Relaxed surfaces of RuO2 (P42/mnm)

Miller indices refer to the conventional cell with roughly a = 4.5 Å, c = 3.1 Å. A slab's termination, or an adsorbate's site, needn't be the most stable one. Unless it was free, the lattice is the bulk crystal's, which may come from another functional.

A (110) slab (12 O and 6 Ru atoms), relaxed in RPBE:
18
Lattice="3.1307 0 0 0 6.4536 0 0 0 23.3842" pbc="T T F"
O 0 0 7.28
Ru 1.565 0 8.377
O 1.565 2.002 8.406
O 1.565 4.452 8.406
Ru 0 3.227 8.562
O 0 0 9.726
O 0 3.227 10.451
Ru 0 0 11.692
O 1.565 1.25 11.692
Ru 1.565 3.227 11.692
O 1.565 5.204 11.692
O 0 3.227 12.933
O 0 0 13.659
Ru 0 3.227 14.822
Ru 1.565 0 15.007
O 1.565 2.002 14.978
O 1.565 4.452 14.978
O 0 0 16.104

A (110) slab with O added as an adsorbate (25 O and 12 Ru atoms), relaxed in RPBE with the first 22 atoms held:
37
Lattice="6.2614 0 0 0 6.4536 0 0 0 23.3842" pbc="T T F"
O 0 0 6.03
O 3.131 0 6.03
Ru 1.565 0 7.127
Ru 4.696 0 7.127
O 1.565 2.002 7.156
O 4.696 2.002 7.156
O 1.565 4.452 7.156
O 4.696 4.452 7.156
Ru 0 3.227 7.312
Ru 3.131 3.227 7.312
O 0 0 8.476
O 3.131 0 8.476
O 0 3.227 9.201
O 3.131 3.227 9.201
Ru 0 0 10.442
Ru 3.131 0 10.442
O 1.565 1.25 10.442
O 4.696 1.25 10.442
Ru 1.565 3.227 10.442
Ru 4.696 3.227 10.442
O 1.565 5.204 10.442
O 4.696 5.204 10.442
O 0 3.228 11.729
O 3.131 3.227 11.655
O 0 0.002 12.393
O 3.131 0.004 12.395
Ru 3.131 3.231 13.522
Ru 1.588 0.004 13.729
Ru 4.674 0.004 13.729
O 1.585 2.002 13.691
O 4.676 2.002 13.692
O 1.585 4.459 13.692
O 4.676 4.459 13.692
Ru 0 3.23 13.902
O 0 0.007 14.754
O 3.131 0.003 14.9
O 0 3.228 15.609

A (110) slab with Cl added as an adsorbate (1 Cl, 24 O and 12 Ru atoms), relaxed in RPBE with the first 22 atoms held:
37
Lattice="6.2614 0 0 0 6.4536 0 0 0 23.3842" pbc="T T F"
O 0 0 6.03
O 3.131 0 6.03
Ru 1.565 0 7.127
Ru 4.696 0 7.127
O 1.565 2.002 7.156
O 4.696 2.002 7.156
O 1.565 4.452 7.156
O 4.696 4.452 7.156
Ru 0 3.227 7.312
Ru 3.131 3.227 7.312
O 0 0 8.476
O 3.131 0 8.476
O 0 3.227 9.201
O 3.131 3.227 9.201
Ru 0 0 10.442
Ru 3.131 0 10.442
O 1.565 1.25 10.442
O 4.696 1.25 10.442
Ru 1.565 3.227 10.442
Ru 4.696 3.227 10.442
O 1.565 5.204 10.442
O 4.696 5.204 10.442
O 0 3.227 11.719
O 3.131 3.227 11.66
O 0 0 12.39
O 3.131 0 12.403
Ru 3.131 3.227 13.538
Ru 1.594 0 13.745
Ru 4.668 0 13.745
O 1.586 1.998 13.693
O 4.676 1.998 13.693
Ru 0 3.227 13.724
O 1.586 4.455 13.693
O 4.676 4.455 13.693
O 0 0 14.747
O 3.131 0 14.911
Cl 0 3.228 16.029
